Relaxed surfaces of Cu2LiP (P-3m1)

Miller indices refer to the conventional cell with roughly a = 3.9 Å, c = 7.3 Å. A slab's termination, or an adsorbate's site, needn't be the most stable one. Unless it was free, the lattice is the bulk crystal's, which may come from another functional.

A (0001) slab (8 Cu, 4 Li and 4 P atoms), relaxed in r2SCAN:
16
Lattice="3.9976 0 0 -1.9988 3.462 0 0 0 27.7088" pbc="T T F"
Li 0 2.308 7.131
P 1.999 1.154 8.232
Cu 0 0 8.471
Cu 0 2.308 9.657
Cu 1.999 1.154 10.577
Cu 0 0 11.738
P 0 2.308 11.974
Li 1.999 1.154 13.15
Li 0 2.308 14.559
P 1.999 1.154 15.735
Cu 0 0 15.971
Cu 0 2.308 17.131
Cu 1.999 1.154 18.052
Cu 0 0 19.238
P 0 2.308 19.477
Li 1.999 1.154 20.578

A (0001) slab with H added as an adsorbate (24 Cu, 1 H, 12 Li and 12 P atoms), relaxed in r2SCAN with the first 24 atoms held:
49
Lattice="0 6.9241 0 -5.9964 3.462 0 0 0 27.7088" pbc="T T F"
Li -3.998 2.308 5.881
Li 0 2.308 5.881
Li -1.999 5.77 5.881
P -1.999 1.154 6.982
P -3.998 4.616 6.982
P 0 4.616 6.982
Cu 0 0 7.221
Cu -1.999 3.462 7.221
Cu -3.998 6.924 7.221
Cu -3.998 2.308 8.407
Cu 0 2.308 8.407
Cu -1.999 5.77 8.407
Cu -1.999 1.154 9.327
Cu -3.998 4.616 9.327
Cu 0 4.616 9.327
Cu 0 0 10.488
Cu -1.999 3.462 10.488
Cu -3.998 6.924 10.488
P -3.998 2.308 10.724
P 0 2.308 10.724
P -1.999 5.77 10.724
Li -1.999 1.154 11.9
Li -3.998 4.616 11.9
Li 0 4.616 11.9
Li -4.006 2.327 13.387
Li -0.014 2.291 13.387
Li -1.978 5.767 13.387
P -4.002 4.618 14.467
Cu -3.998 6.924 14.479
P -5.992 8.08 14.467
P -1.999 8.073 14.468
Cu -1.999 3.462 14.564
Cu 0 0 14.72
Cu -2.563 5.491 16.082
Cu -5.957 6.396 16.082
Cu -3.476 8.884 16.082
Cu -1.345 0.803 16.779
Cu -4.629 4.225 16.779
Cu -0.025 5.358 16.779
Cu -1.999 3.462 17.785
Cu -3.998 6.923 17.822
P 0 2.303 18.245
P -1.996 5.773 18.245
P -4.002 9.233 18.245
Cu 0 -0.001 18.798
Li -2.05 1.195 19.405
Li -3.936 4.637 19.406
Li -0.011 4.551 19.406
H -5.991 10.382 20.38

A (0001) slab (24 Cu, 12 Li and 12 P atoms), relaxed in r2SCAN with the first 24 atoms held:
48
Lattice="0 6.9241 0 -5.9964 3.462 0 0 0 27.7088" pbc="T T F"
Li -3.998 2.308 5.881
Li 0 2.308 5.881
Li -1.999 5.77 5.881
P -1.999 1.154 6.982
P -3.998 4.616 6.982
P 0 4.616 6.982
Cu 0 0 7.221
Cu -1.999 3.462 7.221
Cu -3.998 6.924 7.221
Cu -3.998 2.308 8.407
Cu 0 2.308 8.407
Cu -1.999 5.77 8.407
Cu -1.999 1.154 9.327
Cu -3.998 4.616 9.327
Cu 0 4.616 9.327
Cu 0 0 10.488
Cu -1.999 3.462 10.488
Cu -3.998 6.924 10.488
P -3.998 2.308 10.724
P 0 2.308 10.724
P -1.999 5.77 10.724
Li -1.999 1.154 11.9
Li -3.998 4.616 11.9
Li 0 4.616 11.9
Li -3.999 2.332 13.375
Li -0.021 2.295 13.375
Li -1.978 5.758 13.375
P -3.988 4.627 14.465
Cu -3.998 6.924 14.508
P -5.992 8.064 14.465
P -2.014 8.08 14.465
Cu -1.999 3.462 14.648
Cu 0 0 14.673
Cu -2.542 5.546 16.109
Cu -5.92 6.355 16.11
Cu -3.532 8.875 16.109
Cu -1.349 0.838 16.674
Cu -4.598 4.213 16.674
Cu -0.051 5.339 16.674
Cu -1.999 3.463 17.807
Cu -3.998 6.925 17.867
P -4.045 2.336 18.305
P 0 2.255 18.306
P -1.952 5.799 18.305
Cu 0 0.001 18.576
Li -2.102 1.228 19.268
Li -0.012 4.492 19.268
Li -3.883 4.669 19.268

A (0001) slab with CO added as an adsorbate (1 C, 24 Cu, 12 Li, 1 O and 12 P atoms), relaxed in r2SCAN with the first 24 atoms held:
50
Lattice="0 6.9241 0 -5.9964 3.462 0 0 0 27.7088" pbc="T T F"
Li -3.998 2.308 5.881
Li 0 2.308 5.881
Li -1.999 5.77 5.881
P -1.999 1.154 6.982
P -3.998 4.616 6.982
P 0 4.616 6.982
Cu 0 0 7.221
Cu -1.999 3.462 7.221
Cu -3.998 6.924 7.221
Cu -3.998 2.308 8.407
Cu 0 2.308 8.407
Cu -1.999 5.77 8.407
Cu -1.999 1.154 9.327
Cu -3.998 4.616 9.327
Cu 0 4.616 9.327
Cu 0 0 10.488
Cu -1.999 3.462 10.488
Cu -3.998 6.924 10.488
P -3.998 2.308 10.724
P 0 2.308 10.724
P -1.999 5.77 10.724
Li -1.999 1.154 11.9
Li -3.998 4.616 11.9
Li 0 4.616 11.9
Li -0.102 2.247 13.391
Li -4.003 2.429 13.391
Li -1.892 5.715 13.389
Cu -3.998 6.926 14.101
P -3.998 4.666 14.434
P -5.954 8.057 14.443
P -2.04 8.054 14.435
Cu -0.001 0.001 14.934
Cu -1.997 3.466 14.902
Cu -5.362 6.106 16.024
Cu -2.601 6.148 16.023
Cu -4.018 8.516 16.024
Cu -1.512 1.489 16.617
Cu -3.957 4.031 16.617
Cu -0.517 4.872 16.638
Cu -4.004 6.929 18.026
Cu -0.005 6.923 18.102
Cu -1.997 3.471 18.175
P -3.995 2.326 18.258
P -0.016 2.306 18.259
P -2 5.769 18.264
Li -4.022 4.636 19.297
Li -2.012 8.065 19.293
Li -5.963 8.084 19.37
C -1.037 4.518 21.192
O -1.817 4.457 22.017

A (0001) slab with CO added as an adsorbate (1 C, 24 Cu, 12 Li, 1 O and 12 P atoms), relaxed in r2SCAN with the first 24 atoms held:
50
Lattice="0 6.9241 0 -5.9964 3.462 0 0 0 27.7088" pbc="T T F"
Li -3.998 2.308 5.881
Li 0 2.308 5.881
Li -1.999 5.77 5.881
P -1.999 1.154 6.982
P -3.998 4.616 6.982
P 0 4.616 6.982
Cu 0 0 7.221
Cu -1.999 3.462 7.221
Cu -3.998 6.924 7.221
Cu -3.998 2.308 8.407
Cu 0 2.308 8.407
Cu -1.999 5.77 8.407
Cu -1.999 1.154 9.327
Cu -3.998 4.616 9.327
Cu 0 4.616 9.327
Cu 0 0 10.488
Cu -1.999 3.462 10.488
Cu -3.998 6.924 10.488
P -3.998 2.308 10.724
P 0 2.308 10.724
P -1.999 5.77 10.724
Li -1.999 1.154 11.9
Li -3.998 4.616 11.9
Li 0 4.616 11.9
Li -3.893 2.249 13.391
Li 0 2.429 13.387
Li -2.103 5.711 13.391
Cu 0 6.923 14.101
P -1.957 1.13 14.437
P -4.039 4.592 14.437
P 0 4.664 14.437
Cu -1.997 3.464 14.92
Cu -3.999 6.926 14.92
Cu 0 1.605 16.014
Cu -4.614 2.671 16.024
Cu -1.383 6.133 16.024
Cu -2.505 1.451 16.62
Cu 0 4.044 16.628
Cu -3.491 4.913 16.62
Cu 0 0.004 18.014
Cu -2.001 3.466 18.131
Cu -3.996 6.928 18.131
P -3.988 2.306 18.269
P 0 2.323 18.254
P -2.009 5.768 18.269
Li -1.974 1.15 19.315
Li -4.022 4.612 19.315
Li 0 4.653 19.351
C 0 2.852 21.387
O 0 3.989 21.5

A (0001) slab (24 Cu, 12 Li and 12 P atoms), relaxed in r2SCAN with the first 24 atoms held:
48
Lattice="0 6.9241 0 -5.9964 3.462 0 0 0 27.7088" pbc="T T F"
Li -3.998 2.308 5.881
Li 0 2.308 5.881
Li -1.999 5.77 5.881
P -1.999 1.154 6.982
P -3.998 4.616 6.982
P 0 4.616 6.982
Cu 0 0 7.221
Cu -1.999 3.462 7.221
Cu -3.998 6.924 7.221
Cu -3.998 2.308 8.407
Cu 0 2.308 8.407
Cu -1.999 5.77 8.407
Cu -1.999 1.154 9.327
Cu -3.998 4.616 9.327
Cu 0 4.616 9.327
Cu 0 0 10.488
Cu -1.999 3.462 10.488
Cu -3.998 6.924 10.488
P -3.998 2.308 10.724
P 0 2.308 10.724
P -1.999 5.77 10.724
Li -1.999 1.154 11.9
Li -3.998 4.616 11.9
Li 0 4.616 11.9
Li -0.098 2.249 13.388
Li -4.001 2.432 13.388
Li -1.89 5.72 13.388
Cu -3.994 6.931 14.1
P -3.995 4.671 14.436
P -5.952 8.061 14.437
P -2.037 8.06 14.437
Cu -5.993 3.469 14.927
Cu -1.996 3.47 14.895
Cu -5.356 6.123 16.028
Cu -2.607 6.159 16.029
Cu -4.009 8.521 16.028
Cu -1.493 1.489 16.615
Cu -3.961 4.033 16.615
Cu -0.523 4.897 16.616
Cu -3.993 6.937 18.036
Cu -5.991 3.473 18.115
Cu -1.992 3.475 18.169
P -3.987 2.333 18.269
P -0.006 2.315 18.27
P -1.986 5.775 18.27
Li -4.002 4.643 19.279
Li -5.974 8.091 19.278
Li -2.002 8.074 19.279

A (0001) slab with H added as an adsorbate (24 Cu, 1 H, 12 Li and 12 P atoms), relaxed in r2SCAN with the first 24 atoms held:
49
Lattice="0 6.9241 0 -5.9964 3.462 0 0 0 27.7088" pbc="T T F"
Li -3.998 2.308 5.881
Li 0 2.308 5.881
Li -1.999 5.77 5.881
P -1.999 1.154 6.982
P -3.998 4.616 6.982
P 0 4.616 6.982
Cu 0 0 7.221
Cu -1.999 3.462 7.221
Cu -3.998 6.924 7.221
Cu -3.998 2.308 8.407
Cu 0 2.308 8.407
Cu -1.999 5.77 8.407
Cu -1.999 1.154 9.327
Cu -3.998 4.616 9.327
Cu 0 4.616 9.327
Cu 0 0 10.488
Cu -1.999 3.462 10.488
Cu -3.998 6.924 10.488
P -3.998 2.308 10.724
P 0 2.308 10.724
P -1.999 5.77 10.724
Li -1.999 1.154 11.9
Li -3.998 4.616 11.9
Li 0 4.616 11.9
Li -0.057 2.282 13.368
Li -3.992 2.372 13.368
Li -1.946 5.734 13.367
Cu -3.997 6.925 14.329
P -3.998 4.64 14.462
P -5.975 8.069 14.461
P -2.018 8.066 14.461
Cu -1.998 3.463 14.712
Cu -5.996 3.463 14.765
Cu -2.545 5.688 16.023
Cu -5.796 6.288 16.023
Cu -3.651 8.802 16.022
Cu -4.459 4.237 16.75
Cu -0.099 5.209 16.75
Cu -1.437 0.947 16.75
Cu -1.998 3.464 17.528
Cu -3.998 6.926 17.926
P -5.974 5.72 18.221
P -1.965 5.817 18.221
P -4.054 9.24 18.22
Cu 0 0.002 18.541
Li -2.023 1.841 19.69
Li -3.393 4.295 19.691
Li -0.583 4.254 19.691
H -1.999 3.463 20.644
